Relaxed structures from a DFT study of these cases:
- Mo(CO)6 adsorbed on a full inhibitor layer of hexafluoroacetylacetone (enol) (bound by Hhfac → C5HO2F6* + ½ H2; 2.6 per nm²) on bare Mo(110)
- the reaction Mo(CO)6 → Mo(CO)5* + CO* at a full inhibitor layer of hexafluoroacetylacetone (enol) (bound by Hhfac → C5HO2F6* + ½ H2; 2.6 per nm²) on bare Mo(110)
- the reaction [C5HF6O2]* + Mo(CO)6 → [C5HF6O2]Mo(CO)5* + CO at a full inhibitor layer of hexafluoroacetylacetone (enol) (bound by Hhfac → C5HO2F6* + ½ H2; 2.6 per nm²) on bare Mo(110)
- Mo(CO)6 adsorbed on a full inhibitor layer of hexafluoroacetylacetone (enol) (bound by Hhfac → C5HO2F6* + ½ H2; 2.6 per nm²), less one molecule per cell, on bare Mo(110)
- the reaction Mo(CO)6 → Mo(CO)5* + CO* at a full inhibitor layer of hexafluoroacetylacetone (enol) (bound by Hhfac → C5HO2F6* + ½ H2; 2.6 per nm²), less one molecule per cell, on bare Mo(110)

They can include metastable forms and reference structures, such as a clean host or a free molecule. Learned potentials proposed many of the starting structures, and made any amorphous part.

A slab (C26F24H4Mo89O14), relaxed in r2SCAN+rVV10 with the first 44 atoms held:
157
Lattice="12.9631 0 0 -6.1003 11.8623 0 0 0 32.5" pbc="T T F"
Mo 6.482 0 6
Mo 9.15 0.539 6
Mo 11.819 1.078 6
Mo 1.525 1.618 6
Mo 4.194 2.157 6
Mo 6.863 2.696 6
Mo 9.532 3.235 6
Mo -0.762 3.774 6
Mo 1.906 4.314 6
Mo 4.575 4.853 6
Mo 7.244 5.392 6
Mo -3.05 5.931 6
Mo -0.381 6.47 6
Mo 2.288 7.01 6
Mo 4.957 7.549 6
Mo 7.625 8.088 6
Mo -2.669 8.627 6
Mo 0 9.166 6
Mo 2.669 9.706 6
Mo 5.338 10.245 6
Mo -4.957 10.784 6
Mo -2.288 11.323 6
Mo 0 0 8.223
Mo 2.669 0.539 8.223
Mo 5.338 1.078 8.223
Mo 8.007 1.618 8.223
Mo 10.676 2.157 8.223
Mo 0.381 2.696 8.223
Mo 3.05 3.235 8.223
Mo 5.719 3.774 8.223
Mo 8.388 4.314 8.223
Mo -1.906 4.853 8.223
Mo 0.763 5.392 8.223
Mo 3.431 5.931 8.223
Mo 6.1 6.47 8.223
Mo 8.769 7.01 8.223
Mo -1.525 7.549 8.223
Mo 1.144 8.088 8.223
Mo 3.813 8.627 8.223
Mo 6.482 9.166 8.223
Mo -3.813 9.706 8.223
Mo -1.144 10.245 8.223
Mo 1.525 10.784 8.223
Mo 4.194 11.323 8.223
Mo 9.154 0.536 10.398
Mo 9.891 5.924 10.44
Mo 2.301 7.021 10.447
Mo 7.631 8.072 10.449
Mo -2.675 8.631 10.403
Mo 2.652 9.732 10.404
Mo 0.386 11.846 10.424
Mo 11.8 1.063 10.466
Mo 1.51 1.613 10.451
Mo 4.17 2.125 10.467
Mo 6.852 2.7 10.495
Mo 9.553 3.215 10.451
Mo -0.755 3.779 10.502
Mo 1.919 4.303 10.451
Mo 4.568 4.876 10.455
Mo 7.239 5.36 10.48
Mo -0.374 6.451 10.501
Mo 4.988 7.565 10.485
Mo -0.014 9.16 10.451
Mo 5.336 10.231 10.501
Mo -4.957 10.798 10.476
Mo -2.273 11.32 10.476
Mo 8.813 7.059 12.521
Mo 1.503 10.767 12.52
Mo 0.01 0.023 12.6
Mo 7.983 1.615 12.609
Mo 10.649 2.108 12.585
Mo 0.227 2.696 12.63
Mo 3.048 3.224 12.559
Mo 5.607 3.77 12.602
Mo 3.431 5.902 12.616
Mo -1.524 7.51 12.598
Mo 1.227 8.081 12.65
Mo 3.711 8.61 12.627
Mo -3.792 9.702 12.59
Mo -1.073 10.26 12.604
Mo 2.628 0.559 12.73
Mo 5.398 1.039 12.698
Mo 0.918 5.449 12.678
Mo 6.123 6.497 12.69
Mo 6.627 9.117 12.717
Mo 4.151 11.277 12.688
Mo 8.481 4.269 12.785
Mo -2.035 4.847 12.768
O -0.011 4.298 14.108
O 6.589 4.855 14.052
O 6.501 10.62 14.239
O 2.693 1.972 14.335
O 5.384 2.389 14.284
O 0.817 6.924 14.308
O 5.999 7.951 14.34
O -3.678 10.996 14.334
C 6.637 1.862 14.549
C 7.786 2.82 14.607
C -0.502 7.304 14.562
C 4.667 8.295 14.589
C 5.174 10.863 14.631
C -1.163 4.769 14.748
C -1.467 6.203 14.675
C 4.279 9.704 14.676
C 7.644 4.278 14.776
F 3.957 6.076 15.026
F -1.303 9.532 15.084
H 8.59 2.449 15.237
H -2.342 6.438 15.274
H 3.388 9.872 15.277
C 2.603 1.784 15.619
C 4.082 7.354 15.596
C -0.6 8.428 15.583
C -3.799 11.192 15.606
C 6.571 0.901 15.73
F -3.921 8.836 15.75
F 1.42 11.812 15.659
F 5.38 0.272 15.774
F 10.645 2.99 15.841
F 2.346 4.109 15.832
F 12.199 0.788 15.861
F 0.593 8.913 15.921
C 5.136 11.712 15.879
F 10.047 0.459 16.016
C -1.439 4.002 16.023
F 8.262 6.185 16.038
F 2.869 7.696 16.006
C 7.756 4.934 16.126
C 2.383 0.566 16.235
C 2.813 3.027 16.465
F -0.319 3.439 16.499
C -4.03 9.962 16.469
F 4.119 3.234 16.707
F 6.54 5.048 16.688
F 4.851 7.18 16.668
F -1.251 8.096 16.698
F 6.727 1.53 16.905
F 8.517 4.231 16.962
F -1.935 4.793 16.979
F 7.717 9.975 17.025
F 5.322 10.991 17.002
O 0.731 6.016 17.222
H 2.289 0.572 17.312
F -3.139 9.915 17.471
F 2.199 2.929 17.65
O 2.623 10.075 17.845
C 1.064 6.618 18.134
C 2.281 9.228 18.531
O 4.531 6.349 19.627
C 3.503 6.841 19.678
Mo 1.641 7.717 19.76
C -0.223 8.579 19.8
O -1.257 9.063 19.805
C 0.983 6.212 20.999
C 2.21 8.826 21.398
O 0.615 5.377 21.684
O 2.524 9.441 22.306

A slab (C26F24H4Mo89O14), relaxed in r2SCAN+rVV10 with the first 44 atoms held:
157
Lattice="12.9631 0 0 -6.1003 11.8623 0 0 0 32.5" pbc="T T F"
Mo 6.482 0 6
Mo 9.15 0.539 6
Mo 11.819 1.078 6
Mo 1.525 1.618 6
Mo 4.194 2.157 6
Mo 6.863 2.696 6
Mo 9.532 3.235 6
Mo -0.762 3.774 6
Mo 1.906 4.314 6
Mo 4.575 4.853 6
Mo 7.244 5.392 6
Mo -3.05 5.931 6
Mo -0.381 6.47 6
Mo 2.288 7.01 6
Mo 4.957 7.549 6
Mo 7.625 8.088 6
Mo -2.669 8.627 6
Mo 0 9.166 6
Mo 2.669 9.706 6
Mo 5.338 10.245 6
Mo -4.957 10.784 6
Mo -2.288 11.323 6
Mo 0 0 8.223
Mo 2.669 0.539 8.223
Mo 5.338 1.078 8.223
Mo 8.007 1.618 8.223
Mo 10.676 2.157 8.223
Mo 0.381 2.696 8.223
Mo 3.05 3.235 8.223
Mo 5.719 3.774 8.223
Mo 8.388 4.314 8.223
Mo -1.906 4.853 8.223
Mo 0.763 5.392 8.223
Mo 3.431 5.931 8.223
Mo 6.1 6.47 8.223
Mo 8.769 7.01 8.223
Mo -1.525 7.549 8.223
Mo 1.144 8.088 8.223
Mo 3.813 8.627 8.223
Mo 6.482 9.166 8.223
Mo -3.813 9.706 8.223
Mo -1.144 10.245 8.223
Mo 1.525 10.784 8.223
Mo 4.194 11.323 8.223
Mo 9.155 0.535 10.4
Mo 1.919 4.299 10.444
Mo 9.892 5.937 10.438
Mo 2.297 7.025 10.449
Mo -2.68 8.622 10.403
Mo -0.02 9.166 10.442
Mo 2.647 9.723 10.415
Mo 0.395 11.853 10.415
Mo 11.801 1.059 10.465
Mo 1.51 1.611 10.452
Mo 4.175 2.127 10.463
Mo 6.854 2.705 10.494
Mo 9.555 3.217 10.452
Mo -0.758 3.78 10.503
Mo 4.57 4.878 10.455
Mo 7.243 5.366 10.479
Mo -0.378 6.463 10.509
Mo 4.988 7.567 10.482
Mo 7.628 8.079 10.452
Mo 5.334 10.229 10.503
Mo -4.956 10.791 10.477
Mo -2.277 11.323 10.47
Mo 8.814 7.072 12.522
Mo -1.097 10.268 12.533
Mo 1.505 10.766 12.513
Mo 0.023 0.013 12.595
Mo 7.991 1.628 12.602
Mo 10.66 2.119 12.596
Mo 0.23 2.687 12.624
Mo 3.06 3.208 12.551
Mo 5.615 3.776 12.601
Mo 0.927 5.383 12.643
Mo 3.437 5.907 12.591
Mo -1.486 7.516 12.644
Mo 3.715 8.611 12.621
Mo -3.777 9.688 12.615
Mo 2.631 0.556 12.73
Mo 5.41 1.046 12.689
Mo 6.121 6.498 12.695
Mo 1.176 8.057 12.705
Mo 6.613 9.121 12.723
Mo 4.147 11.277 12.696
Mo 8.49 4.274 12.792
Mo -2.049 4.857 12.763
O 6.602 4.856 14.061
O 0.168 4.209 14.161
O 6.448 10.63 14.231
O 2.71 1.97 14.34
O 5.386 2.387 14.283
O 1.016 6.775 14.312
O 5.973 7.954 14.344
O -3.667 10.991 14.35
C 6.638 1.857 14.537
C 7.787 2.81 14.616
C -1.32 6.127 14.614
C -0.288 7.193 14.57
C 4.639 8.289 14.595
C -1.039 4.676 14.692
C 4.242 9.693 14.684
C 5.125 10.86 14.651
C 7.652 4.268 14.782
F 3.878 6.08 15.011
H 8.589 2.435 15.247
H -2.166 6.391 15.245
H 3.346 9.85 15.28
F 5.399 0.168 15.646
C 2.622 1.786 15.623
C 4.059 7.341 15.601
F 0.6 9.139 15.582
C -3.827 11.201 15.615
F 1.454 11.795 15.574
C 6.572 0.843 15.67
F 10.705 2.959 15.814
C -0.279 8.129 15.757
F -4.136 8.864 15.757
F 2.361 4.112 15.881
C 5.081 11.684 15.918
F 10.019 0.487 16.025
F 12.189 0.705 15.963
C -1.365 3.96 15.991
F 8.31 6.173 16.023
F -1.485 8.68 15.957
C 7.797 4.928 16.127
F 2.877 7.712 16.073
C 2.375 0.574 16.24
C 2.842 3.022 16.483
F -0.269 3.399 16.521
C -4.156 9.991 16.478
F 4.872 7.122 16.632
F 4.153 3.225 16.703
F 6.595 5.051 16.716
F 6.67 1.414 16.878
F 8.573 4.22 16.945
F -1.873 4.789 16.909
F 0.073 7.501 16.893
F 7.591 10.112 17.02
F 5.171 10.925 17.033
H 2.26 0.585 17.315
F -3.285 9.872 17.49
F 2.25 2.89 17.674
O 2.326 10.204 17.763
O 2.634 5.734 18.386
C 2.679 9.523 18.61
C 2.868 6.658 19.014
O 6.288 8.307 19.04
C 5.216 8.316 19.427
Mo 3.287 8.317 20.148
C 1.363 8.302 20.864
O 0.289 8.293 21.251
C 3.709 9.987 21.27
C 3.874 7.109 21.706
O 3.943 10.916 21.889
O 4.201 6.44 22.571

A slab (C26F24H4Mo89O14), relaxed in r2SCAN+rVV10 with the first 44 atoms held:
157
Lattice="12.9631 0 0 -6.1003 11.8623 0 0 0 32.5" pbc="T T F"
Mo 6.482 0 6
Mo 9.15 0.539 6
Mo 11.819 1.078 6
Mo 1.525 1.618 6
Mo 4.194 2.157 6
Mo 6.863 2.696 6
Mo 9.532 3.235 6
Mo -0.762 3.774 6
Mo 1.906 4.314 6
Mo 4.575 4.853 6
Mo 7.244 5.392 6
Mo -3.05 5.931 6
Mo -0.381 6.47 6
Mo 2.288 7.01 6
Mo 4.957 7.549 6
Mo 7.625 8.088 6
Mo -2.669 8.627 6
Mo 0 9.166 6
Mo 2.669 9.706 6
Mo 5.338 10.245 6
Mo -4.957 10.784 6
Mo -2.288 11.323 6
Mo 0 0 8.223
Mo 2.669 0.539 8.223
Mo 5.338 1.078 8.223
Mo 8.007 1.618 8.223
Mo 10.676 2.157 8.223
Mo 0.381 2.696 8.223
Mo 3.05 3.235 8.223
Mo 5.719 3.774 8.223
Mo 8.388 4.314 8.223
Mo -1.906 4.853 8.223
Mo 0.763 5.392 8.223
Mo 3.431 5.931 8.223
Mo 6.1 6.47 8.223
Mo 8.769 7.01 8.223
Mo -1.525 7.549 8.223
Mo 1.144 8.088 8.223
Mo 3.813 8.627 8.223
Mo 6.482 9.166 8.223
Mo -3.813 9.706 8.223
Mo -1.144 10.245 8.223
Mo 1.525 10.784 8.223
Mo 4.194 11.323 8.223
Mo 9.131 0.543 10.403
Mo 11.807 1.049 10.441
Mo 9.553 3.234 10.44
Mo -0.731 3.755 10.409
Mo 1.901 4.315 10.43
Mo 9.922 5.899 10.42
Mo -0.38 6.478 10.405
Mo 2.297 7.017 10.448
Mo 4.975 7.567 10.438
Mo 7.602 8.104 10.437
Mo 5.333 10.251 10.446
Mo -2.331 11.324 10.43
Mo 1.535 1.606 10.48
Mo 4.187 2.13 10.451
Mo 6.872 2.715 10.507
Mo 4.578 4.878 10.474
Mo 7.243 5.38 10.542
Mo -2.686 8.631 10.476
Mo -0.003 9.169 10.459
Mo 2.673 9.728 10.484
Mo -4.96 10.809 10.491
Mo 0.367 11.84 10.46
Mo 10.671 2.117 12.506
Mo 5.268 1.054 12.596
Mo 7.979 1.607 12.605
Mo 0.313 2.617 12.567
Mo 3.028 3.262 12.649
Mo 5.599 3.769 12.645
Mo -1.816 4.882 12.615
Mo 0.709 5.481 12.647
Mo 3.447 5.985 12.551
Mo 8.83 7.004 12.603
Mo -1.514 7.499 12.634
Mo 1.101 8.096 12.612
Mo 6.543 9.082 12.582
Mo 1.588 10.79 12.645
Mo 0.045 0.036 12.719
Mo 3.83 8.587 12.654
Mo -3.824 9.715 12.707
Mo -1.172 10.23 12.663
Mo 4.168 11.362 12.688
Mo 2.65 0.585 12.775
Mo 6.163 6.423 12.777
Mo 8.567 4.285 12.912
C 0.13 9.642 13.987
O 2.362 4.903 14.097
C -2.931 6.123 14.096
C 8.023 8.32 14.118
O 5.526 2.26 14.238
O 5.609 11.102 14.155
O 6.168 4.83 14.274
O 3.033 2.066 14.372
O 10.088 4.809 14.406
O 6.752 7.985 14.368
C 6.808 1.832 14.534
O 1.253 9.359 14.482
O -4.618 11.681 14.487
C 7.787 2.926 14.613
C 1.26 5.59 14.646
O 4.299 8.664 14.551
C 7.391 4.351 14.75
F 10.702 2.08 14.772
O 0.454 2.601 14.762
C -0.047 4.89 14.758
C 4.449 11.48 14.9
Mo -3.128 7.928 15.119
H 8.599 2.724 15.304
H -0.709 5.562 15.292
F 2.556 7.348 15.343
C 0.067 3.604 15.383
F 1.589 11.717 15.521
C 10.726 0.937 15.592
C 6.798 0.855 15.704
C 3.116 1.956 15.652
C 4.253 9.198 15.739
F 5.59 0.299 15.823
C 1.636 6.497 15.777
C -4.366 11.833 15.763
F 4.184 4.084 15.861
C -1.935 9.286 16.038
C 4.155 10.517 15.952
F 11.909 0.989 16.182
C 7.527 4.839 16.178
F 0.584 7.202 16.219
C 2.593 0.879 16.331
F 7.056 6.077 16.283
F 7.137 10.035 16.252
F 9.787 1.183 16.496
C 3.73 3.035 16.531
C -2.265 6.833 16.565
F 4.694 7.041 16.641
F 8.772 4.786 16.669
O -1.235 9.884 16.717
F 2.167 5.848 16.813
C 8.703 7.894 16.764
C -5.04 10.949 16.805
F 7.111 1.413 16.878
C -0.263 3.511 16.899
F -1.598 3.41 17.049
F 6.77 4.079 16.994
C 4.376 8.292 16.964
H 4.022 10.862 16.968
F 4.726 2.509 17.255
H 2.734 0.836 17.402
F 2.811 3.466 17.417
F 0.321 2.482 17.497
F 0.121 4.616 17.533
O -1.915 6.275 17.5
F -4.074 10.355 17.54
F 3.233 8.279 17.682
F -5.76 11.636 17.703
O 8.177 7.828 17.777
F 5.327 8.748 17.799

A slab (C26F24H4Mo89O14), relaxed in r2SCAN+rVV10 with the first 44 atoms held:
157
Lattice="12.9631 0 0 -6.1003 11.8623 0 0 0 32.5" pbc="T T F"
Mo 6.482 0 6
Mo 9.15 0.539 6
Mo 11.819 1.078 6
Mo 1.525 1.618 6
Mo 4.194 2.157 6
Mo 6.863 2.696 6
Mo 9.532 3.235 6
Mo -0.762 3.774 6
Mo 1.906 4.314 6
Mo 4.575 4.853 6
Mo 7.244 5.392 6
Mo -3.05 5.931 6
Mo -0.381 6.47 6
Mo 2.288 7.01 6
Mo 4.957 7.549 6
Mo 7.625 8.088 6
Mo -2.669 8.627 6
Mo 0 9.166 6
Mo 2.669 9.706 6
Mo 5.338 10.245 6
Mo -4.957 10.784 6
Mo -2.288 11.323 6
Mo 0 0 8.223
Mo 2.669 0.539 8.223
Mo 5.338 1.078 8.223
Mo 8.007 1.618 8.223
Mo 10.676 2.157 8.223
Mo 0.381 2.696 8.223
Mo 3.05 3.235 8.223
Mo 5.719 3.774 8.223
Mo 8.388 4.314 8.223
Mo -1.906 4.853 8.223
Mo 0.763 5.392 8.223
Mo 3.431 5.931 8.223
Mo 6.1 6.47 8.223
Mo 8.769 7.01 8.223
Mo -1.525 7.549 8.223
Mo 1.144 8.088 8.223
Mo 3.813 8.627 8.223
Mo 6.482 9.166 8.223
Mo -3.813 9.706 8.223
Mo -1.144 10.245 8.223
Mo 1.525 10.784 8.223
Mo 4.194 11.323 8.223
Mo 9.138 0.549 10.404
Mo 11.809 1.062 10.446
Mo 9.553 3.236 10.423
Mo -0.716 3.752 10.398
Mo 1.919 4.316 10.448
Mo -3.034 5.907 10.393
Mo -0.362 6.484 10.393
Mo 7.586 8.108 10.415
Mo -2.334 11.308 10.438
Mo 1.53 1.596 10.469
Mo 4.187 2.118 10.466
Mo 6.887 2.718 10.509
Mo 4.585 4.855 10.473
Mo 7.239 5.375 10.515
Mo 2.307 7.042 10.461
Mo 4.956 7.548 10.474
Mo -2.672 8.636 10.481
Mo -0.003 9.164 10.474
Mo 2.683 9.731 10.497
Mo 5.317 10.252 10.452
Mo -4.967 10.801 10.479
Mo 0.364 11.838 10.466
Mo 10.673 2.15 12.492
Mo -1.841 4.89 12.511
Mo 8.804 7.005 12.518
Mo 5.27 1.016 12.583
Mo 7.996 1.632 12.612
Mo 0.347 2.697 12.623
Mo 2.967 3.139 12.648
Mo 5.666 3.777 12.589
Mo 0.768 5.449 12.618
Mo 3.433 5.963 12.648
Mo -1.466 7.472 12.64
Mo 1.101 8.126 12.626
Mo 6.513 9.054 12.571
Mo 1.598 10.83 12.609
Mo 0.008 0.057 12.702
Mo -3.866 9.751 12.7
Mo -1.2 10.187 12.722
Mo 4.169 11.39 12.723
Mo 2.637 0.541 12.774
Mo 6.188 6.408 12.787
Mo 3.83 8.645 12.76
Mo 8.573 4.32 12.929
C -2.895 6.132 13.966
C 8.003 8.302 14.011
C 0.186 9.769 14.011
O 5.531 2.291 14.161
O 3.152 4.517 14.197
O 5.584 11.275 14.235
O 6.13 4.847 14.29
O 6.763 7.906 14.333
O 3.041 1.862 14.437
O 10.159 4.878 14.397
O -4.656 11.448 14.368
C 6.811 1.887 14.508
C 2.197 5.44 14.515
O 1.282 9.455 14.514
C 7.773 2.988 14.628
F 10.701 2.27 14.724
O 4.184 8.809 14.704
O 0.395 2.807 14.752
C 7.371 4.406 14.753
C 0.754 5.131 14.83
Mo -2.887 8.193 14.816
C 4.417 11.698 14.922
H 8.573 2.781 15.326
C 0.341 3.899 15.377
H 0.394 5.965 15.416
F 4.066 6.393 15.546
C 10.706 1.172 15.592
F 1.607 11.849 15.622
F 5.58 0.331 15.742
C 6.766 0.946 15.698
C 2.946 1.722 15.718
C 2.74 6.263 15.669
F 2.15 7.456 15.685
C -1.152 7.79 15.739
C -4.608 11.615 15.688
C 4.158 9.433 15.859
C -2.369 9.799 15.949
F 6.927 9.744 16.009
C 4.065 10.768 15.979
F 11.871 1.245 16.205
F 4.412 3.572 16.194
C 7.575 4.936 16.159
F 7.28 6.236 16.231
C 2.215 0.718 16.327
F 9.753 1.454 16.476
O -0.293 7.665 16.489
F 8.818 4.739 16.622
C -3.509 7.531 16.638
C -5.345 10.676 16.644
C 3.638 2.645 16.723
F -1.624 3.814 16.74
C -0.285 3.905 16.801
O -1.913 10.448 16.776
F 6.952 1.566 16.869
F 2.518 5.684 16.851
F 6.747 4.313 17.017
H 3.915 11.169 16.969
F 5.429 7.813 17.051
C 4.43 8.684 17.187
H 2.214 0.695 17.409
F -0.006 5.039 17.445
F 0.168 2.892 17.538
F 2.71 3.249 17.489
F -4.488 10.051 17.48
F 6.796 11.349 17.461
F 4.379 1.904 17.567
O -3.669 7.295 17.74
F 3.38 8.037 17.712
F 4.809 9.564 18.136

A slab (C26F24H4Mo89O14), relaxed in r2SCAN+rVV10 with the first 44 atoms held:
157
Lattice="12.9631 0 0 -6.1003 11.8623 0 0 0 32.5" pbc="T T F"
Mo 6.482 0 6
Mo 9.15 0.539 6
Mo 11.819 1.078 6
Mo 1.525 1.618 6
Mo 4.194 2.157 6
Mo 6.863 2.696 6
Mo 9.532 3.235 6
Mo -0.762 3.774 6
Mo 1.906 4.314 6
Mo 4.575 4.853 6
Mo 7.244 5.392 6
Mo -3.05 5.931 6
Mo -0.381 6.47 6
Mo 2.288 7.01 6
Mo 4.957 7.549 6
Mo 7.625 8.088 6
Mo -2.669 8.627 6
Mo 0 9.166 6
Mo 2.669 9.706 6
Mo 5.338 10.245 6
Mo -4.957 10.784 6
Mo -2.288 11.323 6
Mo 0 0 8.223
Mo 2.669 0.539 8.223
Mo 5.338 1.078 8.223
Mo 8.007 1.618 8.223
Mo 10.676 2.157 8.223
Mo 0.381 2.696 8.223
Mo 3.05 3.235 8.223
Mo 5.719 3.774 8.223
Mo 8.388 4.314 8.223
Mo -1.906 4.853 8.223
Mo 0.763 5.392 8.223
Mo 3.431 5.931 8.223
Mo 6.1 6.47 8.223
Mo 8.769 7.01 8.223
Mo -1.525 7.549 8.223
Mo 1.144 8.088 8.223
Mo 3.813 8.627 8.223
Mo 6.482 9.166 8.223
Mo -3.813 9.706 8.223
Mo -1.144 10.245 8.223
Mo 1.525 10.784 8.223
Mo 4.194 11.323 8.223
Mo 9.153 0.532 10.4
Mo 11.801 1.084 10.445
Mo 9.545 3.229 10.445
Mo 1.913 4.296 10.449
Mo 4.564 4.874 10.449
Mo 9.889 5.941 10.435
Mo 2.306 7.034 10.449
Mo 4.984 7.56 10.429
Mo -2.679 8.64 10.413
Mo -0.014 9.173 10.431
Mo 2.669 9.7 10.449
Mo 0.394 11.84 10.422
Mo 1.493 1.6 10.487
Mo 4.174 2.122 10.47
Mo 6.85 2.704 10.502
Mo -0.757 3.789 10.504
Mo 7.231 5.38 10.495
Mo -0.372 6.46 10.5
Mo 7.632 8.084 10.457
Mo 5.351 10.247 10.481
Mo -4.943 10.798 10.504
Mo -2.283 11.328 10.479
Mo 3.477 5.983 12.536
Mo 8.822 7.074 12.535
Mo 1.497 10.747 12.52
Mo 7.971 1.621 12.606
Mo 10.666 2.124 12.552
Mo 0.216 2.692 12.647
Mo 3.065 3.228 12.554
Mo 5.59 3.762 12.636
Mo 0.942 5.432 12.646
Mo -1.479 7.51 12.571
Mo 3.838 8.627 12.627
Mo 6.507 9.104 12.602
Mo -3.777 9.703 12.614
Mo -1.092 10.27 12.577
Mo 4.166 11.311 12.633
Mo 12.853 0.02 12.731
Mo 2.656 0.563 12.74
Mo 5.41 1.052 12.701
Mo 6.17 6.468 12.667
Mo 1.195 8.071 12.68
Mo 8.509 4.279 12.78
Mo -2.027 4.877 12.78
O 0.098 4.285 14.126
O 6.607 4.875 14.07
O 2.705 2.014 14.328
O 5.432 2.367 14.319
O 6.756 10.447 14.304
O 1.025 6.883 14.359
O -3.544 11.035 14.366
C -0.287 7.313 14.513
C 6.708 1.874 14.562
C 7.835 2.852 14.61
C -1.32 6.253 14.611
C 4.317 9.995 14.591
C 5.488 10.963 14.551
C -1.055 4.805 14.727
C 7.685 4.308 14.768
H 3.42 10.613 14.785
F -1.299 9.439 15.029
F 6.331 7.87 15.087
H 8.654 2.494 15.229
H -2.161 6.528 15.243
C -0.411 8.468 15.499
C 2.753 1.85 15.614
C -3.597 11.253 15.64
F 5.598 0.125 15.71
C 4.235 9.009 15.678
F 0.749 9.101 15.652
F 7.769 0.127 15.773
F -0.38 0.883 15.769
C 6.683 0.924 15.751
F 2.654 4.206 15.753
F -3.84 8.904 15.827
C 5.497 11.827 15.799
F 10.426 0.597 15.949
F 10.757 3.071 15.879
C -1.34 4.098 16.037
F 8.502 6.183 15.977
F 4.71 6.744 15.99
C 5.301 7.945 15.982
C 7.889 4.98 16.104
C 2.621 0.631 16.256
C 2.994 3.108 16.443
F -0.223 3.562 16.545
O 3.305 9.01 16.491
C -3.771 10.038 16.542
F 6.709 5.216 16.698
F -0.884 8.126 16.691
F 4.289 3.224 16.775
F 6.649 1.582 16.915
F 8.61 4.229 16.929
F -1.857 4.923 16.948
F 5.681 11.091 16.912
F 5.866 8.164 17.164
H 2.615 0.642 17.338
F -4.892 10.135 17.264
O 0.859 5.99 17.421
F -2.753 9.938 17.405
F 2.291 3.078 17.577
C 1.485 6.87 17.804
C 1.174 9.754 18.428
O 0.31 10.506 18.432
Mo 2.666 8.351 18.549
C 4.044 6.879 18.879
O 4.748 6.019 19.153
C 3.969 9.732 19.353
O 4.701 10.461 19.839
C 2.002 7.964 20.356
O 1.606 7.74 21.413
O 4.443 10.756 25.049
C 4.546 11.063 26.127
